Relaxed structures from a DFT study of interstitial F in amorphous In-Ga oxide (In:Ga = 1:5)

They can include metastable forms and reference structures, such as a clean host or a free molecule. Learned potentials proposed many of the starting structures, and made any amorphous part.

A periodic cell (Ga60In12O108), relaxed in r2SCAN:
180
Lattice="13.0556 0 0 0 13.0556 0 0 0 13.0556" pbc="T T T"
Ga 9.636 10.092 0.145
Ga 11.331 6.882 0.249
In 7.903 7.667 0.153
O 11.395 9.506 0.231
O 9.077 11.802 0.152
O 11.687 5.008 0.349
Ga 0.42 4.557 0.61
O 9.538 6.389 0.551
In 1.978 7.703 0.719
O 0.234 2.692 0.761
Ga 4.572 9.235 0.781
O 5.72 3.312 1.03
O 2.056 5.556 0.971
O 3.985 0.649 1.085
Ga 4.022 2.438 1.132
O 7.122 5.811 1.105
Ga 5.46 5.128 1.207
O 3.92 10.926 1.182
O 9.175 3.666 1.366
O 8.569 9.203 1.379
O 6.46 12.425 1.426
O 10.142 0.632 1.732
Ga 1.512 11.056 1.748
O 12.641 11.211 1.717
Ga 8.675 5.348 1.903
O 11.548 7.557 2.041
O 3.765 8.145 2
Ga 12.241 9.348 1.969
O 1.131 9.172 2.064
Ga 4.714 12.375 2.066
In 8.435 12.255 2.204
O 13.053 0.641 2.388
O 2.989 3.255 2.363
Ga 11.562 12.588 2.497
Ga 0.156 2.48 2.644
O 0.444 4.415 2.702
Ga 2.63 5.083 2.738
O 4.5 5.614 2.676
O 6.579 7.864 2.824
In 9.422 2.26 2.875
O 10.233 11.275 2.885
Ga 7.859 9.084 3.112
Ga 4.904 7.358 3.242
O 2.026 11.893 3.284
O 11.416 2.791 3.462
O 9.393 5.84 3.526
O 7.541 10.84 3.506
O 1.462 6.731 3.644
Ga 10.571 7.311 3.565
O 8.216 0.759 3.671
O 7.802 3.693 3.851
O 12.169 9.346 3.916
O 4.694 11.948 3.866
O 9.469 8.724 4.01
Ga 0.833 0.135 4.061
O 1.386 1.951 4.072
O 4.816 2.188 4.249
Ga 0.196 5.541 4.171
Ga 3.077 2.724 4.317
In 1.108 8.651 4.38
Ga 10.579 10.241 4.361
O 12.136 12.537 4.459
O 2.776 4.578 4.585
Ga 6.16 11.121 4.668
Ga 6.201 3.183 4.794
O 11.723 6.5 4.785
O 4.123 7.253 4.94
Ga 3.138 11.571 4.915
Ga 8.822 4.761 4.969
O 5.861 9.428 5.136
O 2.759 9.718 5.104
Ga 11.766 3.138 5.209
Ga 8.002 0.597 5.46
O 0.056 4.349 5.621
O 5.562 4.779 5.581
O 1.757 12.643 5.664
Ga 3.839 5.592 5.767
Ga 4.298 8.891 5.817
O 10.096 3.662 5.855
O 6.878 12.281 5.926
O 10.405 11.12 5.959
O 12.292 1.657 6.104
O 7.319 2.245 6.075
Ga 11.284 12.868 6.06
O 9.677 0.801 6.243
O 8.147 5.651 6.374
O 0.362 8.132 6.402
O 2.708 2.699 6.532
Ga 11.781 7.323 6.483
O 10.232 8.406 6.578
O 4.181 11.63 6.563
Ga 1.409 3.961 6.857
O 2.34 5.522 7.042
Ga 6.403 5.485 7.143
Ga 9.65 2.429 7.2
Ga 5.694 12.617 7.344
O 5.096 1.304 7.407
Ga 1.244 12.319 7.362
O 4.686 6.381 7.526
Ga 10.36 10.044 7.519
O 4.482 9.075 7.656
O 12.503 12.82 7.71
In 9.1 6.988 7.807
Ga 3.403 1.748 7.927
Ga 12.646 1.73 7.905
Ga 6.803 2.169 7.904
O 11.16 6.322 7.889
O 1.875 10.74 7.989
O 6.009 3.899 8.131
O 7.044 6.948 8.237
O 12.09 10.174 8.159
O 7.326 0.366 8.34
In 0.733 8.98 8.302
Ga 3.719 10.679 8.278
O 0.578 3.231 8.412
O 1.924 0.649 8.474
O 10.966 2.074 8.466
O 10.028 11.737 8.533
O 8.484 2.814 8.568
Ga 3.106 6.259 8.562
Ga 5.621 8.004 8.664
O 5.104 11.804 8.897
O 2.327 7.848 8.998
O 9.654 8.909 9.115
Ga 11.753 11.597 9.338
Ga 8.671 12.688 9.384
O 9.237 5.634 9.458
O 3.973 2.361 9.626
Ga 4.971 3.947 9.629
O 0.069 5.755 9.728
Ga 11.152 5.766 9.708
O 6.551 9.289 9.717
O 3.468 4.975 9.838
In 9.901 2.579 10.225
Ga 0.156 3.876 10.231
O 4.654 7.45 10.193
O 12.97 8.616 10.239
Ga 8.312 9.568 10.228
O 3.544 10.205 10.189
Ga 1.31 0.45 10.276
Ga 5.961 10.99 10.266
O 0.186 12.083 10.34
O 7.816 11.365 10.355
O 11.347 4.058 10.459
Ga 7.915 5.228 10.618
Ga 11.077 8.806 10.575
O 9.519 0.601 10.698
Ga 3.102 8.44 10.673
O 0.285 1.909 10.831
O 6.347 4.161 10.841
O 11.115 10.634 10.881
Ga 0.374 6.992 11.077
O 2.857 0.159 11.205
O 11.094 7.04 11.202
Ga 3.993 1.58 11.332
O 7.304 6.765 11.365
O 2.205 6.991 11.533
O 5.752 1.301 11.725
O 8.783 3.926 11.699
Ga 5.546 7.085 11.733
O 0.946 4.427 11.828
O 9.055 8.995 11.793
In 2.928 4.971 11.93
O 5.485 11.591 11.917
In 3.34 11.313 12.075
O 10.728 2.279 12.392
O 3.489 2.961 12.438
In 12.55 11.197 12.356
Ga 12.503 1.664 12.52
In 7.007 2.875 12.477
O 3.212 9.067 12.52
O 11.733 0.006 12.673
Ga 9.819 0.455 12.701
O 4.66 5.837 12.734
Ga 6.522 12.966 12.728
Ga 10.258 3.978 12.925
O 0.062 7.274 12.914
O 5.948 8.516 12.871
O 8.006 1.103 12.976
O 1.472 11.31 12.972

A periodic cell (FGa60In12O108, charge -1), relaxed in r2SCAN:
181
Lattice="13.0556 0 0 0 13.0556 0 0 0 13.0556" pbc="T T T"
Ga 9.65 10.113 0.127
O 9.079 11.824 0.136
In 7.915 7.656 0.184
O 11.411 9.537 0.23
O 11.682 5.002 0.318
Ga 11.35 6.874 0.257
Ga 0.422 4.569 0.614
O 9.559 6.396 0.607
In 2.005 7.722 0.724
O 0.229 2.698 0.753
Ga 4.58 9.281 0.785
O 5.71 3.374 1.007
O 2.067 5.583 0.982
O 3.98 0.709 1.063
Ga 4.027 2.5 1.119
O 7.14 5.793 1.097
Ga 5.452 5.198 1.208
O 3.905 10.976 1.167
O 9.165 3.68 1.359
O 8.584 9.231 1.361
O 6.443 12.452 1.412
O 10.133 0.647 1.733
Ga 1.511 11.066 1.744
O 12.64 11.233 1.72
Ga 8.668 5.35 1.939
O 11.559 7.572 2.044
O 3.81 8.222 2.046
Ga 12.251 9.361 1.961
Ga 4.692 12.433 2.049
O 1.14 9.185 2.061
In 8.426 12.264 2.185
O 13.036 0.658 2.398
O 3.001 3.32 2.355
Ga 11.553 12.603 2.504
Ga 0.122 2.496 2.641
O 0.391 4.419 2.681
Ga 2.69 5.162 2.749
O 4.531 5.708 2.695
O 6.706 7.766 2.845
In 9.406 2.274 2.874
O 10.225 11.299 2.9
Ga 7.893 9.084 3.094
Ga 4.976 7.482 3.304
O 2.013 11.902 3.284
O 11.391 2.8 3.486
O 7.527 10.834 3.476
O 9.382 5.849 3.566
O 1.471 6.727 3.618
Ga 10.578 7.31 3.562
O 8.191 0.759 3.656
O 7.803 3.699 3.879
O 12.184 9.371 3.908
O 4.666 12.029 3.85
O 9.496 8.739 3.999
Ga 0.834 0.15 4.068
O 1.385 1.965 4.051
O 4.801 2.177 4.205
Ga 0.206 5.535 4.154
Ga 3.07 2.741 4.286
In 1.096 8.637 4.383
Ga 10.595 10.253 4.366
O 12.143 12.547 4.471
O 2.78 4.589 4.582
Ga 6.106 11.106 4.592
Ga 6.192 3.144 4.781
O 11.745 6.506 4.766
O 5.607 9.397 4.78
O 4.092 7.247 4.949
Ga 3.127 11.553 4.902
Ga 8.773 4.801 5.015
O 2.7 9.716 5.143
Ga 11.742 3.181 5.228
Ga 7.988 0.544 5.443
O 0.074 4.361 5.624
O 5.567 4.717 5.599
O 1.773 12.651 5.672
Ga 3.879 5.582 5.75
Ga 4.259 8.882 5.846
O 10.061 3.694 5.877
O 6.878 12.198 5.888
O 10.404 11.129 5.962
O 12.259 1.686 6.106
O 7.278 2.178 6.059
Ga 11.28 12.876 6.066
O 9.659 0.798 6.221
O 8.066 5.677 6.433
O 0.362 8.109 6.398
O 2.708 2.687 6.526
Ga 11.771 7.311 6.482
O 4.214 11.522 6.521
O 10.247 8.407 6.574
Ga 1.44 3.979 6.865
O 2.432 5.508 7.062
Ga 9.607 2.421 7.187
Ga 6.376 5.312 7.243
Ga 5.702 12.516 7.319
O 5.059 1.178 7.405
F 7.345 8.386 7.423
Ga 1.247 12.308 7.368
O 4.786 6.417 7.479
Ga 10.363 10.029 7.515
O 4.57 9.029 7.659
O 12.506 12.841 7.704
In 9.023 7.023 7.837
Ga 3.397 1.722 7.914
Ga 12.608 1.757 7.908
Ga 6.755 2.073 7.889
O 11.146 6.3 7.854
O 1.894 10.728 7.988
O 5.842 3.71 8.085
O 12.108 10.195 8.129
O 7.338 0.306 8.301
In 0.728 8.969 8.292
Ga 3.741 10.597 8.274
O 0.571 3.24 8.402
O 1.926 0.631 8.475
O 10.917 2.074 8.461
O 8.416 2.829 8.53
O 10.038 11.734 8.53
Ga 3.216 6.309 8.56
Ga 5.832 7.898 8.612
O 6.938 6.294 8.806
O 5.152 11.695 8.872
O 2.35 7.866 8.96
O 9.697 8.897 9.136
Ga 11.763 11.593 9.329
Ga 8.675 12.669 9.384
O 9.318 5.711 9.493
O 3.905 2.324 9.635
Ga 4.922 3.893 9.648
O 0.081 5.775 9.724
Ga 11.18 5.775 9.684
O 3.457 4.976 9.818
O 6.561 9.172 9.877
In 9.839 2.639 10.211
Ga 0.169 3.895 10.231
O 4.653 7.443 10.151
O 12.971 8.635 10.235
Ga 8.336 9.538 10.232
O 3.544 10.203 10.197
Ga 1.307 0.468 10.27
Ga 5.968 10.913 10.287
O 7.821 11.325 10.325
O 0.186 12.099 10.334
O 11.364 4.054 10.429
Ga 7.756 5.357 10.379
Ga 3.118 8.434 10.648
Ga 11.075 8.811 10.615
O 9.472 0.639 10.684
O 0.286 1.929 10.824
O 6.304 4.158 10.812
O 11.125 10.652 10.88
Ga 0.352 7.01 11.092
O 2.834 0.165 11.229
O 11.163 7.042 11.24
Ga 3.968 1.585 11.356
O 7.305 6.76 11.461
O 2.194 7.018 11.514
O 8.748 3.993 11.622
O 5.738 1.346 11.722
Ga 5.552 7.162 11.712
O 0.957 4.453 11.832
O 9.12 8.982 11.789
In 2.939 5.018 11.918
O 5.481 11.623 11.896
In 3.333 11.316 12.063
O 10.693 2.316 12.381
O 3.477 3 12.426
In 7.016 2.951 12.448
In 12.545 11.235 12.354
Ga 12.47 1.708 12.5
O 3.233 9.067 12.524
O 11.714 0.042 12.653
Ga 9.797 0.496 12.684
O 4.647 5.92 12.741
Ga 6.502 13.015 12.716
Ga 10.199 4.037 12.876
O 0.086 7.286 12.944
O 5.968 8.565 12.898
O 7.989 1.144 12.973
O 1.466 11.305 12.966

A periodic cell (FGa60In12O108, charge -1), relaxed in HSE06:
181
Lattice="13.0556 0 0 0 13.0556 0 0 0 13.0556" pbc="T T T"
Ga 9.641 10.105 0.14
Ga 11.348 6.869 0.25
In 7.915 7.656 0.182
O 11.407 9.563 0.244
O 9.087 11.82 0.157
O 11.681 5.001 0.301
Ga 0.419 4.564 0.609
O 9.558 6.396 0.6
In 1.991 7.729 0.711
O 0.213 2.7 0.758
Ga 4.57 9.274 0.778
O 5.723 3.382 0.979
O 2.047 5.598 0.983
O 4.002 0.719 1.076
Ga 4.042 2.506 1.108
O 7.14 5.825 1.139
O 3.93 10.979 1.136
Ga 5.463 5.199 1.192
O 9.183 3.69 1.376
O 8.582 9.213 1.372
O 6.452 12.462 1.411
O 10.128 0.651 1.736
Ga 1.488 11.065 1.743
O 12.633 11.238 1.73
Ga 8.68 5.359 1.938
O 11.546 7.577 2.037
O 3.799 8.219 2.037
O 1.131 9.184 2.047
Ga 12.251 9.359 1.96
Ga 4.699 12.425 2.042
In 8.429 12.272 2.192
O 3.014 3.324 2.341
O 13.028 0.665 2.402
Ga 11.55 12.61 2.512
Ga 0.118 2.499 2.645
O 0.395 4.42 2.685
Ga 2.685 5.158 2.734
O 4.522 5.705 2.666
In 9.416 2.276 2.872
O 6.685 7.792 2.877
O 10.222 11.317 2.921
Ga 7.889 9.089 3.105
Ga 4.96 7.464 3.285
O 2.015 11.897 3.272
O 11.389 2.807 3.492
O 7.523 10.842 3.469
O 9.379 5.854 3.571
O 1.464 6.736 3.641
Ga 10.578 7.311 3.561
O 8.213 0.768 3.659
O 4.663 12.012 3.84
O 7.807 3.696 3.897
O 12.191 9.373 3.904
O 1.396 1.96 4.037
O 9.504 8.745 3.998
Ga 0.842 0.146 4.056
O 4.801 2.192 4.21
Ga 0.21 5.534 4.159
Ga 3.073 2.747 4.261
In 1.089 8.635 4.395
Ga 10.602 10.255 4.365
O 12.149 12.56 4.472
O 2.786 4.591 4.566
Ga 6.112 11.118 4.594
Ga 6.193 3.15 4.788
O 11.746 6.511 4.766
O 5.637 9.421 4.834
O 4.11 7.247 4.945
Ga 3.128 11.542 4.9
Ga 8.77 4.804 5.021
O 2.705 9.703 5.131
Ga 11.735 3.19 5.232
Ga 7.991 0.554 5.441
O 0.075 4.359 5.625
O 5.566 4.717 5.607
Ga 3.88 5.582 5.741
O 1.772 12.636 5.659
Ga 4.27 8.88 5.844
O 10.057 3.693 5.882
O 6.869 12.222 5.883
O 10.431 11.123 5.966
O 12.241 1.696 6.109
O 7.269 2.172 6.061
Ga 11.287 12.879 6.063
O 9.659 0.792 6.226
O 8.065 5.68 6.44
O 0.347 8.114 6.403
O 2.7 2.683 6.539
Ga 11.762 7.307 6.484
O 4.204 11.531 6.527
O 10.242 8.404 6.592
Ga 1.438 3.972 6.871
O 2.442 5.493 7.058
Ga 9.617 2.414 7.19
Ga 6.373 5.317 7.248
Ga 5.694 12.515 7.319
O 5.061 1.174 7.438
F 7.349 8.381 7.436
Ga 1.258 12.314 7.36
O 4.787 6.419 7.478
Ga 10.376 10.03 7.518
O 4.559 9.022 7.661
O 12.52 12.848 7.69
In 9.025 7.017 7.837
Ga 3.396 1.724 7.921
Ga 12.598 1.756 7.903
Ga 6.763 2.068 7.89
O 11.138 6.302 7.858
O 1.893 10.727 7.97
O 5.857 3.709 8.09
O 12.114 10.189 8.141
O 7.341 0.301 8.308
In 0.743 8.974 8.279
Ga 3.737 10.59 8.276
O 0.564 3.229 8.404
O 1.941 0.618 8.483
O 10.915 2.065 8.468
O 8.425 2.813 8.529
Ga 3.221 6.305 8.549
O 10.052 11.73 8.537
Ga 5.834 7.907 8.62
O 6.93 6.297 8.811
O 5.163 11.666 8.864
O 2.346 7.852 8.955
O 9.706 8.901 9.145
Ga 11.771 11.583 9.335
Ga 8.687 12.671 9.378
O 9.309 5.724 9.497
O 3.897 2.338 9.639
Ga 4.929 3.894 9.643
O 0.065 5.757 9.738
Ga 11.171 5.771 9.687
O 3.483 4.994 9.824
O 6.574 9.181 9.878
In 9.836 2.632 10.211
Ga 0.156 3.885 10.237
O 4.658 7.468 10.159
O 12.978 8.61 10.201
Ga 8.348 9.536 10.24
O 3.492 10.207 10.194
Ga 1.306 0.468 10.27
Ga 5.999 10.927 10.281
O 7.842 11.325 10.319
O 0.174 12.114 10.339
O 11.352 4.045 10.417
Ga 7.75 5.362 10.379
Ga 3.109 8.431 10.64
Ga 11.101 8.806 10.581
O 9.476 0.64 10.68
O 0.288 1.926 10.836
O 6.317 4.144 10.8
O 11.15 10.632 10.883
Ga 0.352 7.005 11.082
O 2.826 0.168 11.24
O 11.159 7.052 11.23
Ga 3.955 1.591 11.355
O 7.291 6.74 11.482
O 2.189 7.015 11.509
O 8.748 3.978 11.626
O 5.72 1.345 11.726
Ga 5.545 7.163 11.717
O 0.963 4.442 11.831
O 9.095 8.988 11.807
In 2.935 5.02 11.91
O 5.479 11.631 11.876
In 3.324 11.309 12.052
O 10.691 2.311 12.383
In 7.011 2.933 12.421
O 3.478 3.007 12.424
In 12.537 11.243 12.365
Ga 12.464 1.706 12.503
O 3.225 9.058 12.52
O 11.709 0.042 12.654
Ga 9.791 0.49 12.683
O 4.646 5.904 12.728
Ga 6.485 13.017 12.718
O 7.98 1.136 12.942
Ga 10.195 4.027 12.88
O 0.078 7.296 12.928
O 5.96 8.55 12.91
O 1.46 11.293 12.966

A periodic cell (Ga60In12O108), relaxed in HSE06:
180
Lattice="13.0556 0 0 0 13.0556 0 0 0 13.0556" pbc="T T T"
In 7.902 7.667 0.148
Ga 11.332 6.879 0.24
O 11.391 9.53 0.245
Ga 9.628 10.085 0.153
O 9.088 11.799 0.174
O 11.69 5.008 0.327
O 9.539 6.389 0.541
Ga 0.419 4.552 0.602
In 1.966 7.709 0.708
O 0.218 2.695 0.766
Ga 4.563 9.229 0.772
O 5.733 3.325 1.006
O 2.038 5.568 0.971
O 4.014 0.66 1.102
Ga 4.039 2.444 1.126
Ga 5.474 5.137 1.196
O 7.125 5.846 1.152
O 3.945 10.929 1.15
O 9.198 3.678 1.387
O 8.574 9.181 1.388
O 6.468 12.426 1.426
O 10.137 0.637 1.737
Ga 1.487 11.056 1.747
O 12.632 11.217 1.726
Ga 8.691 5.36 1.901
O 11.536 7.561 2.033
O 3.747 8.144 1.985
Ga 12.239 9.347 1.966
O 1.12 9.172 2.051
Ga 4.721 12.364 2.061
In 8.436 12.261 2.213
O 13.044 0.649 2.392
O 3.006 3.261 2.355
Ga 11.558 12.595 2.506
Ga 0.15 2.484 2.648
O 0.447 4.417 2.706
Ga 2.632 5.08 2.725
O 4.494 5.622 2.651
In 9.431 2.261 2.877
O 6.543 7.914 2.851
O 10.228 11.294 2.908
Ga 7.862 9.088 3.115
Ga 4.884 7.36 3.23
O 2.026 11.89 3.271
O 11.414 2.796 3.471
O 9.391 5.845 3.532
O 7.538 10.843 3.504
Ga 10.574 7.311 3.563
O 8.234 0.765 3.673
O 1.454 6.742 3.665
O 7.809 3.686 3.87
O 12.173 9.348 3.91
O 4.692 11.923 3.856
Ga 0.84 0.134 4.05
O 9.478 8.727 4.009
O 1.396 1.948 4.058
Ga 0.203 5.54 4.177
O 4.814 2.201 4.261
Ga 3.079 2.731 4.302
In 1.097 8.649 4.389
Ga 10.584 10.242 4.361
O 12.142 12.553 4.46
O 2.784 4.583 4.574
Ga 6.164 11.121 4.67
Ga 6.203 3.186 4.802
O 11.727 6.505 4.785
O 4.13 7.256 4.938
Ga 3.138 11.56 4.91
Ga 8.82 4.763 4.975
O 2.757 9.707 5.096
Ga 11.761 3.147 5.215
O 5.873 9.449 5.194
Ga 8.003 0.602 5.458
O 0.06 4.347 5.623
O 5.563 4.778 5.585
O 1.758 12.631 5.651
Ga 3.843 5.593 5.762
Ga 4.302 8.891 5.817
O 10.092 3.661 5.862
O 6.867 12.298 5.918
O 10.431 11.113 5.964
O 12.275 1.667 6.108
O 7.311 2.237 6.078
Ga 11.29 12.87 6.057
O 9.675 0.794 6.244
O 8.147 5.65 6.379
O 0.344 8.137 6.406
O 2.699 2.693 6.543
Ga 11.767 7.321 6.486
O 10.221 8.403 6.594
O 4.171 11.634 6.565
Ga 1.408 3.955 6.865
O 2.354 5.504 7.046
Ga 6.401 5.488 7.143
Ga 9.655 2.42 7.202
Ga 5.687 12.614 7.339
O 5.097 1.298 7.437
Ga 1.257 12.326 7.353
O 4.69 6.378 7.517
Ga 10.371 10.043 7.521
O 4.467 9.066 7.659
O 12.518 12.826 7.697
In 9.093 6.982 7.811
Ga 12.633 1.728 7.902
Ga 3.402 1.75 7.934
Ga 6.809 2.163 7.905
O 11.148 6.329 7.896
O 1.873 10.74 7.971
O 6.021 3.898 8.135
O 7.042 6.967 8.215
O 12.093 10.163 8.174
O 7.329 0.36 8.341
In 0.75 8.982 8.286
Ga 3.714 10.672 8.278
O 0.571 3.217 8.415
O 1.941 0.635 8.482
O 10.961 2.063 8.471
O 10.042 11.734 8.54
O 8.49 2.799 8.569
Ga 3.122 6.256 8.555
Ga 5.631 8.024 8.666
O 5.113 11.777 8.885
O 2.323 7.831 8.994
O 9.665 8.913 9.123
Ga 11.761 11.587 9.342
Ga 8.682 12.692 9.377
O 9.226 5.643 9.468
O 3.963 2.372 9.632
Ga 4.981 3.943 9.628
O 0.052 5.738 9.743
Ga 11.142 5.764 9.713
O 6.568 9.303 9.714
O 3.501 4.993 9.847
In 9.899 2.572 10.225
Ga 0.144 3.866 10.238
O 4.663 7.477 10.193
O 12.983 8.591 10.204
Ga 8.328 9.573 10.233
O 3.494 10.209 10.184
Ga 1.308 0.448 10.276
Ga 5.992 11.007 10.257
O 7.836 11.369 10.347
O 0.174 12.096 10.343
O 11.335 4.049 10.448
Ga 11.111 8.801 10.53
Ga 7.92 5.218 10.635
O 9.518 0.605 10.696
Ga 3.095 8.437 10.662
O 0.286 1.904 10.842
O 6.363 4.137 10.833
O 11.139 10.612 10.883
Ga 0.379 6.986 11.066
O 2.846 0.162 11.219
O 11.09 7.054 11.191
Ga 3.978 1.584 11.333
O 7.292 6.74 11.386
O 2.205 6.986 11.529
O 5.731 1.296 11.731
O 8.782 3.914 11.71
Ga 5.538 7.088 11.734
O 0.958 4.413 11.826
O 9.017 9.005 11.813
In 2.929 4.973 11.925
O 5.479 11.597 11.895
In 3.33 11.302 12.063
O 10.725 2.275 12.394
O 3.492 2.967 12.441
In 12.54 11.205 12.366
Ga 12.496 1.662 12.523
In 6.998 2.854 12.454
O 3.205 9.059 12.512
O 11.727 0.007 12.672
Ga 9.811 0.449 12.701
O 4.665 5.824 12.722
Ga 6.502 12.964 12.731
Ga 10.258 3.967 12.932
O 0.057 7.283 12.896
O 5.942 8.5 12.882
O 7.994 1.093 12.95
O 1.465 11.294 12.97
